Relaxed structures from a DFT study of these cases:
- B on Si's site with added H near the interface of HfO2/SiO2 on Si0.75Ge0.25(001) strained to Si
- B on Si's site near the interface of HfO2/SiO2 on Si0.75Ge0.25(001) strained to Si

They can include metastable forms and reference structures, such as a clean host or a free molecule. Learned potentials proposed many of the starting structures, and made any amorphous part.

A periodic cell (BGe22H5Hf33O130Si99, charge -1, net moment 1 μB), relaxed in r2SCAN:
290
Lattice="10.8885 0 0 0 10.8885 0 1.0626 -0.3853 38.1647" pbc="T T T"
O 2.843 2.759 0.071
O 8.312 8.131 0.12
Si 4.047 3.857 0.241
Si 9.476 9.268 0.218
Si 1.594 1.746 0.341
Si 1.996 7.056 0.312
Si 4.066 9.386 0.301
Si 7.204 6.981 0.416
Si 7.497 1.799 0.509
Si 9.136 3.568 0.504
Si 0.24 8.135 1.52
Ge 2.823 0.054 1.561
Si 5.671 2.769 1.633
Ge 5.587 8.178 1.647
Si 8.509 0.046 1.653
Ge 8.299 5.389 1.749
Si 3.065 5.5 1.654
Ge 0.066 2.752 1.777
Si 4.286 1.371 2.966
Ge 1.554 4.206 3.019
Si 9.802 6.787 2.984
Si 1.517 9.52 2.992
Ge 7.016 9.609 2.993
Si 4.332 6.8 3.126
Si 9.764 1.291 3.191
Si 6.914 4.091 3.157
Si 5.608 0.034 4.4
Ge 2.924 2.732 4.388
Si 8.345 2.711 4.45
Si 2.91 8.194 4.387
Ge 8.396 8.156 4.375
Si 0.254 -0.045 4.492
Si 0.195 5.502 4.456
Si 5.646 5.472 4.537
Si 1.577 1.364 5.839
Si 6.968 1.368 5.776
Si 4.256 4.103 5.81
Si 9.733 4.092 5.812
Si 1.562 6.85 5.773
Si 4.281 9.536 5.797
Si 9.733 9.522 5.796
Si 7.032 6.832 5.857
Si 2.968 0.039 7.19
Ge 8.347 0.004 7.16
Si 0.202 2.731 7.208
Ge 5.607 2.716 7.176
Ge 2.899 5.478 7.182
Si 8.398 5.467 7.2
Ge 11.064 8.148 7.186
Si 5.651 8.191 7.216
Si 4.292 1.362 8.619
Si 9.702 1.376 8.569
Si 1.564 4.095 8.588
Ge 6.993 4.114 8.582
Si 4.31 6.792 8.586
Si 9.719 6.801 8.615
Ge 1.562 9.567 8.559
Si 6.999 9.558 8.606
Si 11.027 0.007 9.922
Si 5.708 0.073 9.997
Ge 8.301 2.669 10.02
Si 2.992 2.808 9.954
Si 5.609 5.431 10.005
Si 11.092 5.44 9.956
Ge 2.96 8.177 9.969
Si 8.356 8.188 9.961
Si 1.561 1.399 11.122
Si 9.684 4.115 11.282
Si 1.561 6.797 11.323
Si 6.975 6.826 11.295
Si 4.364 9.579 11.295
Si 9.674 9.57 11.363
Si 4.508 3.971 11.546
Si 6.858 1.465 11.566
Ge 2.985 0.156 12.519
Ge 11.059 2.666 12.53
B 5.677 2.695 12.747
Ge 8.279 5.428 12.696
Si 2.996 5.545 12.735
Si 11.095 8.191 12.667
Si 8.304 0.01 12.808
H 4.765 5.135 12.768
Ge 5.669 8.198 12.752
Si 4.436 1.492 13.915
Ge 1.563 4.065 13.892
Si 1.653 9.614 13.854
Si 6.822 3.939 13.993
Si 9.722 6.84 14.03
Si 9.776 1.333 14.067
Si 4.225 6.954 14.231
Ge 7.022 9.526 14.361
Si 2.73 2.501 15.171
Si 8.623 2.978 15.246
Si 10.868 5.203 15.197
Si 0.579 0.203 15.273
Si 3.278 8.856 15.35
Si 5.057 10.543 15.327
Si 5.834 5.671 15.374
Si 8.227 7.785 15.59
O 1.692 1.335 15.682
O 9.717 4.129 15.74
O 7.101 6.624 15.805
H 0.723 5.796 16.329
O 8.115 2.223 16.621
O 3.11 3.282 16.557
H 5.298 0.085 16.739
O 11.196 10.307 16.706
O 5.158 5.347 16.841
O 2.491 8.717 16.829
O 8.854 8.019 17.111
Si 1.264 9.393 17.66
Si 7.866 2.698 18.135
Si 2.61 3.367 18.084
O 6.472 3.519 18.153
O 1.079 3.956 18.203
O 10.044 5.896 18.185
Si 5.316 4.64 18.265
Si 9.779 7.487 18.333
O 11.199 8.261 18.33
O 9.243 3.439 18.629
O 2.687 1.894 18.733
O 3.822 4.218 18.784
Si 10.517 4.461 18.783
O 1.919 10.258 18.871
O 7.516 1.449 19.085
O 5.925 5.594 19.441
Si 2.057 0.764 19.674
O 9.019 7.74 19.786
O 0.564 1.307 20.058
O 6.681 10.059 20.138
Si 7.548 0.536 20.396
O 10.742 4.679 20.367
O 9.137 0.235 20.638
Si 6.383 5.182 20.938
O 2.923 0.58 21.029
Si 10.399 1.031 21.221
O 7.832 4.533 21.224
Si 9.203 7.981 21.377
Hf 6.007 8.782 21.451
O 5.287 4.148 21.587
O 6.379 6.646 21.668
O 7.067 1.216 21.779
O 3.255 5.752 21.822
O 10.361 8.947 21.77
Hf 9.722 4.456 21.965
O 10.028 2.406 22.078
O 4.155 8.225 22.057
O 9.33 6.568 22.232
O 7.856 8.551 22.207
O 2.847 3.14 22.324
Si 3.893 4.357 22.342
O 1.554 7.691 22.312
O 11.074 0.28 22.496
Si 3.017 7.177 22.531
O 5.413 10.257 22.723
Hf 3.138 1.029 22.931
O 11.291 4.807 23.3
Hf 0.7 9.23 23.286
O 2.595 9.949 23.447
Hf 7.582 6.616 23.477
Hf 6.58 0.844 23.668
O 4.898 1.941 23.727
O 1.594 1.812 23.9
O 3.845 4.588 24.004
O 6.47 4.992 23.98
Hf 10.438 1.536 24.114
O 8.859 4.853 24.108
O 8.408 1.967 24.163
O 3.347 7.194 24.207
O 5.885 7.597 24.204
Hf 1.848 3.825 24.326
Hf 4.449 9.181 24.272
O 11.463 7.822 24.82
Hf 10.429 6.024 24.883
O 8.727 7.439 24.939
O 10.639 10.595 24.891
O 6.224 10.142 25.039
Hf 5.041 5.911 25.142
O 3.718 0.329 25.221
Hf 7.505 3.594 25.168
O 10.998 3.067 25.417
O 1.379 5.474 25.621
O 6.576 1.663 25.692
Hf 4.54 2.186 25.867
O 2.718 3.006 26.056
O 5.589 4.001 26.094
Hf 2.158 7.309 26.165
O 3.718 8.764 26.181
O 6.699 6.264 26.486
O 3.76 6.012 26.666
O 8.606 9.758 26.674
O 9.79 5.987 26.762
Hf 6.824 -0.25 26.901
Hf 8.3 7.574 26.933
Hf 10.526 10.41 26.944
O 1.459 0.766 27.008
O 1.284 9.112 27.026
O 7.997 3.747 27.063
Hf 3.025 10.464 27.059
O 9.926 1.442 27.19
Hf 0.942 2.707 27.311
O 4.692 0.888 27.509
O 6.491 8.818 27.712
Hf 6.51 4.906 28.049
O 1.946 6.895 28.227
O 9.976 7.936 28.174
O 7.266 1.126 28.341
O 10.391 3.905 28.356
Hf 8.878 2.485 28.534
O 2.24 3.783 28.476
O 4.904 3.668 28.622
Hf 3.382 5.463 28.652
O 8.026 6.162 28.705
Hf 9.958 5.846 28.905
O 5.225 6.385 29.004
O 2.775 9.711 29.026
O 10.621 10.324 29.03
Hf 0.835 8.502 29.135
Hf 5.597 1.871 29.36
O 0.923 1.859 29.505
Hf 5.763 8.325 29.543
O 7.3 3.458 29.56
O 5.411 10.484 29.822
O 3.726 1.501 30.05
O 11.068 6.927 30.269
O 9.277 1.868 30.427
Hf 2.355 2.963 30.357
O 2.901 5.105 30.537
O 7.379 8.199 30.521
Hf 10.899 0.48 30.742
Hf 3.606 10.357 30.68
O 9.538 4.655 30.891
O 4.404 8.465 31.046
O 0.916 9.351 31.044
O 5.849 2.497 31.395
Hf 7.928 3.234 31.552
O 1.945 0.846 31.756
O 1.052 3.677 31.811
Si 10.573 4.493 32.113
Si 7.709 8.393 32.092
O 3.501 3.372 32.225
O 7.07 4.919 32.225
Hf 11.162 7.861 32.305
O 9.879 0.084 32.432
O 2.39 7.203 32.416
O 9.169 7.83 32.352
O 7.463 9.94 32.468
Hf 2.511 5.174 32.62
Si 4.831 2.592 32.673
O 7.804 1.693 32.779
O 11.231 5.804 32.777
O 6.498 7.58 32.907
O 3.207 9.827 32.857
O 4.258 1.105 33.032
Si 8.407 0.235 33.081
Si 2.744 0.466 33.148
O 4.721 5.934 33.092
Hf 4.049 7.941 33.121
O 9.749 3.576 33.209
Si 6.371 5.927 33.244
O 5.436 3.31 34.006
O 11.185 8.715 34.091
O 1.918 0.772 34.462
O 2.439 5.181 34.578
O 8.259 0.054 34.702
O 7.179 5.827 34.655
Si 9.971 3.423 34.877
O 3.411 7.591 34.972
O 11.5 2.874 35.203
O 8.776 2.494 35.404
O 9.63 4.904 35.41
O 9.25 7.458 35.39
O 3.48 2.532 35.472
Si 5.108 2.786 35.538
Si 10.748 8.128 35.527
Si 1.948 1.951 35.59
Si 8.481 6.05 35.621
Si 2.433 6.43 35.607
Si 7.798 1.226 35.719
O 6.185 1.549 35.656
O 11.811 6.958 35.865
O 5.444 3.775 36.789
O 10.813 9.195 36.777
O 1.853 1.26 37.047
O 2.836 5.859 37.073
O 7.867 5.972 37.117
O 8.119 0.766 37.22
H 10.682 3.607 37.339
H 5.778 9.573 37.254
O 4.015 7.903 37.978

A periodic cell (BGe22H5Hf33O130Si99, charge -2), relaxed in r2SCAN:
290
Lattice="10.8885 0 0 0 10.8885 0 1.0626 -0.3853 38.1647" pbc="T T T"
O 2.845 2.779 0.07
O 8.31 8.151 0.115
Si 4.051 3.876 0.239
Si 9.478 9.284 0.216
Si 1.6 1.761 0.342
Si 1.999 7.071 0.314
Si 4.072 9.397 0.299
Si 7.208 6.996 0.415
Si 7.502 1.814 0.512
Si 9.145 3.577 0.503
Si 0.243 8.151 1.516
Ge 2.83 0.068 1.555
Si 5.676 2.79 1.628
Ge 5.591 8.191 1.647
Si 8.516 0.063 1.653
Ge 8.312 5.406 1.737
Si 3.072 5.518 1.654
Ge 0.072 2.764 1.778
Si 4.293 1.385 2.956
Ge 1.562 4.219 3.018
Si 9.81 6.8 2.98
Si 1.523 9.534 2.987
Ge 7.022 9.625 2.992
Si 6.926 4.113 3.146
Si 4.34 6.816 3.128
Si 9.771 1.304 3.192
Si 5.609 0.052 4.392
Ge 2.934 2.74 4.38
Si 8.354 2.729 4.435
Si 2.919 8.212 4.382
Ge 8.405 8.165 4.37
Si 0.264 -0.031 4.482
Si 0.201 5.518 4.453
Si 5.659 5.491 4.528
Si 1.584 1.377 5.833
Si 6.975 1.391 5.756
Si 4.273 4.114 5.79
Si 9.739 4.104 5.804
Si 1.573 6.865 5.764
Si 9.744 9.534 5.784
Si 4.286 9.554 5.796
Si 7.042 6.845 5.855
Ge 8.359 0.037 7.122
Ge 2.931 5.496 7.15
Si 2.97 0.055 7.184
Si 0.21 2.744 7.194
Ge 5.61 2.724 7.163
Si 8.408 5.478 7.186
Si 5.658 8.208 7.203
Ge 11.064 8.152 7.17
Ge 1.563 9.57 8.548
Si 4.291 1.379 8.614
Si 9.703 1.392 8.552
Si 1.601 4.11 8.552
Ge 6.997 4.126 8.569
Si 4.33 6.797 8.575
Si 9.723 6.807 8.605
Si 7.003 9.607 8.568
Si 11.017 0.015 9.9
Si 2.994 2.818 9.945
Si 11.126 5.456 9.912
Si 8.357 8.223 9.905
Si 5.706 0.089 9.982
Ge 8.282 2.664 10.011
Si 5.594 5.405 10.004
Ge 2.969 8.169 9.95
Si 1.549 1.4 11.107
Si 9.746 4.09 11.198
Si 6.953 6.882 11.208
Si 1.589 6.781 11.321
Si 4.372 9.568 11.272
Si 9.668 9.57 11.342
Si 4.437 3.952 11.525
Si 6.833 1.476 11.573
Ge 8.577 5.718 12.41
Ge 2.979 0.145 12.482
Ge 11.048 2.647 12.529
Si 11.136 8.218 12.634
B 5.597 2.677 12.739
Si 3 5.483 12.7
Ge 5.663 8.181 12.74
Si 8.284 -0.008 12.795
H 7.514 4.778 13.428
Si 1.666 9.625 13.839
Si 4.386 1.47 13.908
Ge 1.527 4.064 13.89
Si 9.754 1.312 14.047
Si 9.801 6.919 14.048
Si 6.577 3.704 14.218
Si 4.218 6.905 14.182
Ge 7.006 9.496 14.354
Si 2.694 2.501 15.169
Si 10.806 5.165 15.176
Si 0.566 0.196 15.262
Si 8.565 2.891 15.272
Si 3.27 8.811 15.325
Si 5.037 10.509 15.307
Si 5.768 5.635 15.409
Si 8.2 7.739 15.569
O 1.657 1.34 15.696
O 9.587 4.139 15.66
O 7.132 6.509 15.695
H 0.638 5.713 16.343
O 3.101 3.277 16.552
H 5.269 0.049 16.721
O 8.198 2.117 16.68
O 11.183 10.287 16.686
O 2.471 8.692 16.803
O 5.11 5.467 16.907
O 8.805 7.948 17.102
Si 1.25 9.374 17.645
O 6.517 3.574 18.003
Si 7.875 2.697 18.147
Si 2.62 3.334 18.089
O 1.095 3.937 18.229
O 10.05 5.87 18.197
Si 5.328 4.642 18.265
Si 9.757 7.456 18.328
O 11.169 8.245 18.296
O 9.256 3.426 18.646
O 2.689 1.852 18.715
O 3.855 4.158 18.785
Si 10.532 4.445 18.814
O 1.903 10.233 18.862
O 7.421 1.527 19.15
O 5.945 5.544 19.465
Si 2.063 0.735 19.683
O 9.002 7.717 19.776
O 0.579 1.294 20.069
O 6.673 10.061 20.134
Si 7.538 0.537 20.406
O 10.752 4.673 20.392
O 9.139 0.25 20.561
O 2.93 0.558 21.034
Si 6.388 5.16 20.973
Si 10.387 1.022 21.212
O 7.834 4.504 21.241
Si 9.199 7.965 21.369
Hf 6.001 8.782 21.459
O 5.289 4.128 21.612
O 6.384 6.633 21.676
O 10.373 8.923 21.732
O 7.108 1.18 21.816
O 3.259 5.731 21.839
Hf 9.721 4.442 21.991
O 4.147 8.207 22.023
O 10.018 2.395 22.069
O 9.322 6.557 22.229
O 7.861 8.547 22.2
O 2.849 3.123 22.333
O 1.552 7.67 22.31
Si 3.894 4.338 22.367
O 11.019 0.253 22.496
Si 3.018 7.165 22.53
O 5.421 10.238 22.729
Hf 3.153 1.019 22.955
O 11.288 4.795 23.311
Hf 0.692 9.213 23.276
O 2.581 9.934 23.434
Hf 7.58 6.62 23.491
Hf 6.599 0.822 23.7
O 4.932 1.937 23.714
O 1.574 1.791 23.889
O 3.845 4.567 24.027
O 6.463 4.995 23.987
Hf 10.427 1.517 24.12
O 8.853 4.852 24.115
O 8.408 1.972 24.174
O 3.348 7.189 24.204
O 5.88 7.6 24.197
Hf 1.842 3.799 24.339
Hf 4.434 9.186 24.287
O 11.459 7.813 24.815
Hf 10.426 6.016 24.893
O 8.727 7.444 24.942
O 10.637 10.58 24.898
O 6.203 10.127 25.064
O 3.707 0.323 25.196
Hf 7.488 3.589 25.174
Hf 5.036 5.915 25.151
O 10.988 3.056 25.42
O 1.375 5.467 25.626
O 6.571 1.662 25.705
Hf 4.515 2.191 25.835
O 2.689 3.007 26.082
O 5.579 4.009 26.112
Hf 2.146 7.306 26.175
O 3.707 8.751 26.189
O 6.692 6.272 26.483
O 3.751 6.016 26.675
O 8.584 9.771 26.684
O 9.79 5.991 26.77
Hf 6.767 -0.251 26.928
Hf 8.289 7.595 26.939
O 1.446 0.765 27.023
O 1.27 9.109 27.028
Hf 10.504 10.405 26.951
O 7.991 3.753 27.064
Hf 3.024 10.469 27.05
O 9.918 1.443 27.197
Hf 0.931 2.703 27.319
O 4.708 0.895 27.503
O 6.512 8.785 27.727
Hf 6.501 4.914 28.048
O 1.928 6.892 28.233
O 9.967 7.95 28.173
O 7.266 1.127 28.356
O 10.38 3.908 28.364
Hf 8.865 2.488 28.53
O 2.223 3.791 28.491
O 4.879 3.713 28.66
Hf 3.38 5.462 28.66
O 8.018 6.168 28.707
Hf 9.95 5.852 28.9
O 5.218 6.397 29.011
O 2.755 9.713 29.027
O 10.61 10.329 29.041
Hf 0.828 8.508 29.135
Hf 5.581 1.885 29.329
O 0.916 1.863 29.518
Hf 5.765 8.324 29.548
O 7.287 3.467 29.555
O 5.401 10.475 29.804
O 3.719 1.501 30.044
O 11.051 6.938 30.275
O 9.267 1.876 30.432
Hf 2.351 2.966 30.361
O 2.887 5.119 30.549
O 7.379 8.203 30.536
Hf 10.89 0.486 30.744
Hf 3.6 10.356 30.67
O 9.528 4.656 30.9
O 4.398 8.468 31.052
O 0.911 9.356 31.051
O 5.842 2.503 31.389
Hf 7.914 3.237 31.543
O 1.944 0.85 31.76
O 1.047 3.678 31.818
Si 10.566 4.493 32.118
Si 7.704 8.403 32.104
O 3.497 3.377 32.23
O 7.067 4.927 32.226
Hf 11.157 7.864 32.303
O 9.872 0.095 32.441
O 2.383 7.208 32.424
O 9.164 7.841 32.372
O 7.455 9.95 32.479
Hf 2.501 5.177 32.621
Si 4.83 2.599 32.669
O 7.795 1.704 32.786
O 11.226 5.806 32.78
O 6.493 7.588 32.919
O 3.208 9.834 32.861
O 4.26 1.114 33.038
Si 8.399 0.248 33.086
Si 2.747 0.473 33.147
O 4.719 5.939 33.097
Hf 4.046 7.946 33.119
O 9.748 3.581 33.221
Si 6.369 5.933 33.247
O 5.436 3.317 34.004
O 11.189 8.721 34.093
O 1.922 0.78 34.464
O 2.437 5.189 34.583
O 8.256 0.065 34.709
O 7.183 5.832 34.657
Si 9.972 3.431 34.884
O 3.411 7.601 34.976
O 11.502 2.881 35.209
O 8.779 2.503 35.417
O 9.632 4.912 35.421
O 9.253 7.466 35.393
O 3.481 2.544 35.474
Si 5.109 2.799 35.537
Si 10.752 8.137 35.527
Si 1.952 1.959 35.591
Si 8.482 6.058 35.623
Si 2.435 6.439 35.609
Si 7.797 1.236 35.726
O 6.185 1.562 35.663
O 11.812 6.966 35.872
O 5.445 3.791 36.786
O 10.817 9.207 36.775
O 1.86 1.269 37.049
O 2.839 5.869 37.077
O 7.864 5.987 37.119
O 8.117 0.774 37.227
H 10.701 3.611 37.34
H 5.785 9.582 37.252
O 4.019 7.917 37.975

A periodic cell (BGe22H5Hf33O130Si99, charge -2), relaxed in r2SCAN:
290
Lattice="10.8885 0 0 0 10.8885 0 1.0626 -0.3853 38.1647" pbc="T T T"
O 2.852 2.751 0.059
O 8.319 8.122 0.114
Si 4.057 3.848 0.236
Si 9.484 9.259 0.216
Si 1.603 1.738 0.337
Si 2.009 7.048 0.307
Si 4.08 9.374 0.297
Si 7.212 6.973 0.416
Si 7.516 1.786 0.497
Si 9.151 3.555 0.497
Si 0.252 8.123 1.51
Ge 2.833 0.043 1.551
Si 8.526 0.039 1.647
Si 5.686 2.747 1.607
Si 3.079 5.493 1.648
Ge 5.599 8.17 1.649
Ge 8.31 5.377 1.74
Ge 0.079 2.743 1.776
Si 4.306 1.359 2.944
Ge 1.57 4.198 3.017
Si 9.817 6.774 2.974
Si 1.528 9.506 2.984
Ge 7.035 9.602 2.992
Si 6.925 4.064 3.136
Si 4.344 6.791 3.124
Si 9.779 1.279 3.188
Si 5.62 0.026 4.391
Ge 2.957 2.721 4.368
Si 8.359 2.698 4.441
Ge 8.413 8.14 4.367
Si 2.921 8.185 4.385
Si 5.659 5.443 4.514
Si 0.207 5.497 4.453
Si 0.272 10.832 4.484
Si 1.619 1.352 5.81
Si 6.979 1.362 5.768
Si 4.266 4.096 5.809
Si 9.748 4.082 5.803
Si 1.572 6.845 5.775
Si 7.049 6.79 5.824
Si 4.295 9.525 5.79
Si 9.749 9.511 5.788
Ge 8.358 -0.006 7.142
Si 2.987 0.035 7.186
Si 0.251 2.723 7.165
Ge 5.617 2.71 7.172
Ge 2.91 5.475 7.185
Si 8.411 5.452 7.193
Si 5.662 8.139 7.164
Ge 11.075 8.142 7.189
Si 9.754 1.37 8.505
Si 7.005 9.501 8.537
Si 4.288 1.378 8.624
Si 1.573 4.094 8.593
Ge 6.98 4.129 8.583
Si 4.321 6.788 8.589
Si 9.724 6.787 8.614
Ge 1.579 9.568 8.56
Si 5.69 -0.029 9.888
Si 11.032 0.01 9.909
Ge 8.398 2.699 9.918
Si 8.357 8.181 9.943
Si 3.002 2.828 9.984
Si 5.59 5.421 10.031
Si 11.092 5.439 9.966
Ge 2.967 8.175 9.975
Si 1.547 1.412 11.125
Si 7.187 1.137 11.213
Si 9.672 4.127 11.303
Si 1.563 6.799 11.342
Si 6.969 6.835 11.285
Si 9.696 9.546 11.339
Si 4.36 9.588 11.306
Si 4.368 4.059 11.581
H 6.2 2.251 12.197
Ge 2.983 0.185 12.519
Ge 11.041 2.671 12.542
Ge 8.248 5.444 12.71
Si 2.962 5.553 12.742
Si 11.097 8.186 12.661
Si 8.374 -0.062 12.807
Ge 5.676 8.211 12.752
B 5.436 2.969 12.96
Ge 1.51 4.104 13.907
Si 1.632 9.648 13.85
Si 4.336 1.554 13.981
Si 9.687 6.868 14.036
Si 9.733 1.353 14.068
Si 6.765 4.053 14.09
Si 4.214 6.967 14.208
Ge 7.008 9.565 14.359
Si 2.631 2.53 15.211
Si 10.809 5.219 15.201
Si 0.527 0.217 15.285
Si 8.564 2.996 15.254
Si 3.261 8.872 15.328
Si 5.03 10.579 15.316
Si 5.814 5.769 15.436
Si 8.217 7.846 15.606
O 1.572 1.393 15.746
O 9.66 4.143 15.748
O 7.046 6.751 15.897
H 0.668 5.807 16.335
O 8.083 2.222 16.629
O 3.06 3.314 16.581
H 5.285 0.077 16.738
O 11.167 10.281 16.701
O 2.485 8.724 16.816
O 5.102 5.424 16.878
O 8.884 8.079 17.11
Si 1.26 9.396 17.657
Si 7.822 2.721 18.136
Si 2.574 3.392 18.11
O 6.432 3.551 18.115
O 1.041 3.972 18.225
O 10.011 5.917 18.186
Si 5.279 4.672 18.278
Si 9.778 7.512 18.338
O 11.213 8.261 18.351
O 9.199 3.464 18.629
O 2.671 1.921 18.758
O 3.789 4.246 18.803
Si 10.475 4.482 18.792
O 1.919 10.281 18.852
O 7.458 1.488 19.1
O 5.908 5.602 19.459
Si 2.048 0.773 19.685
O 9.004 7.759 19.784
O 11.439 1.304 20.064
O 6.659 10.069 20.13
Si 7.525 0.546 20.393
O 10.701 4.702 20.374
O 9.119 0.249 20.6
O 2.908 0.581 21.04
Si 6.363 5.187 20.956
Si 10.373 1.035 21.218
O 7.808 4.531 21.232
Si 9.183 7.989 21.378
Hf 5.986 8.792 21.45
O 5.266 4.151 21.596
O 6.363 6.652 21.68
O 7.067 1.212 21.787
O 3.236 5.751 21.834
O 10.348 8.948 21.764
Hf 9.696 4.459 21.98
O 4.133 8.225 22.041
O 10.005 2.412 22.071
O 9.305 6.575 22.231
O 7.839 8.563 22.204
O 2.829 3.142 22.33
O 1.534 7.692 22.315
Si 3.874 4.358 22.356
O 11.026 0.278 22.499
Si 2.999 7.182 22.533
O 5.405 10.255 22.721
Hf 3.133 1.035 22.951
O 11.27 4.809 23.303
Hf 0.68 9.234 23.288
O 2.573 9.952 23.441
Hf 7.563 6.63 23.488
Hf 6.58 0.843 23.677
O 4.908 1.952 23.714
O 1.566 1.81 23.897
O 3.83 4.585 24.017
O 6.447 5.002 23.982
Hf 10.416 1.537 24.118
O 8.837 4.864 24.112
O 8.392 1.982 24.163
O 3.331 7.201 24.207
O 5.866 7.608 24.206
Hf 1.828 3.82 24.331
Hf 4.427 9.195 24.279
O 11.444 7.828 24.821
Hf 10.413 6.03 24.886
O 8.713 7.453 24.94
O 10.625 10.597 24.896
O 6.2 10.142 25.047
Hf 5.022 5.923 25.147
O 3.701 0.334 25.203
Hf 7.476 3.6 25.169
O 10.976 3.073 25.418
O 1.362 5.481 25.62
O 6.559 1.672 25.694
Hf 4.508 2.198 25.84
O 2.683 3.019 26.072
O 5.568 4.016 26.108
Hf 2.137 7.317 26.171
O 3.7 8.764 26.185
O 6.684 6.275 26.482
O 3.739 6.022 26.671
O 8.58 9.775 26.679
O 9.778 5.998 26.764
Hf 6.77 -0.243 26.911
Hf 8.28 7.597 26.934
Hf 10.499 10.413 26.947
O 1.44 0.773 27.017
O 1.264 9.118 27.028
O 7.981 3.757 27.06
Hf 3.016 10.476 27.052
O 9.911 1.45 27.191
Hf 0.924 2.712 27.311
O 4.698 0.9 27.503
O 6.498 8.799 27.717
Hf 6.493 4.917 28.045
O 1.921 6.899 28.231
O 9.959 7.952 28.172
O 7.258 1.133 28.345
O 10.372 3.913 28.358
Hf 8.859 2.493 28.526
O 2.216 3.796 28.484
O 4.874 3.709 28.652
Hf 3.37 5.468 28.655
O 8.01 6.17 28.705
Hf 9.941 5.856 28.896
O 5.21 6.4 29.004
O 2.751 9.717 29.026
O 10.603 10.334 29.035
Hf 0.819 8.511 29.133
Hf 5.577 1.885 29.33
O 0.91 1.868 29.512
Hf 5.758 8.329 29.54
O 7.281 3.468 29.552
O 5.398 10.48 29.805
O 3.713 1.503 30.04
O 11.045 6.938 30.271
O 9.261 1.877 30.426
Hf 2.347 2.968 30.353
O 2.883 5.118 30.543
O 7.371 8.197 30.527
Hf 10.886 0.489 30.739
Hf 3.597 10.359 30.669
O 9.523 4.656 30.896
O 4.394 8.469 31.047
O 0.901 9.356 31.047
O 5.837 2.501 31.386
Hf 7.91 3.236 31.541
O 1.938 0.848 31.755
O 1.043 3.678 31.811
Si 10.561 4.491 32.113
Si 7.697 8.4 32.095
O 3.492 3.376 32.224
O 7.063 4.926 32.224
Hf 11.15 7.862 32.299
O 9.867 0.093 32.432
O 2.378 7.206 32.417
O 9.158 7.841 32.364
O 7.448 9.949 32.462
Hf 2.496 5.175 32.615
Si 4.824 2.595 32.665
O 7.79 1.701 32.779
O 11.22 5.804 32.776
O 6.489 7.587 32.915
O 3.201 9.83 32.856
O 4.253 1.109 33.029
Si 8.393 0.243 33.074
Si 2.739 0.469 33.142
O 4.715 5.937 33.092
Hf 4.04 7.943 33.115
O 9.746 3.575 33.215
Si 6.364 5.931 33.244
O 5.433 3.308 34.001
O 11.183 8.713 34.091
O 1.916 0.772 34.46
O 2.434 5.18 34.575
O 8.25 0.053 34.695
O 7.176 5.828 34.655
Si 9.97 3.421 34.878
O 3.405 7.593 34.97
O 11.5 2.873 35.205
O 8.777 2.489 35.408
O 9.626 4.901 35.415
O 9.249 7.455 35.39
O 3.479 2.532 35.469
Si 5.107 2.786 35.534
Si 10.748 8.124 35.525
Si 1.949 1.95 35.589
Si 8.478 6.048 35.621
Si 2.432 6.428 35.604
Si 7.797 1.222 35.718
O 6.185 1.549 35.658
O 11.809 6.953 35.865
O 5.445 3.776 36.783
O 10.817 9.191 36.774
O 1.858 1.256 37.044
O 2.84 5.853 37.067
O 7.864 5.971 37.117
O 8.129 0.748 37.212
H 10.709 3.599 37.338
H 5.796 9.56 37.252
O 4.033 7.89 37.968
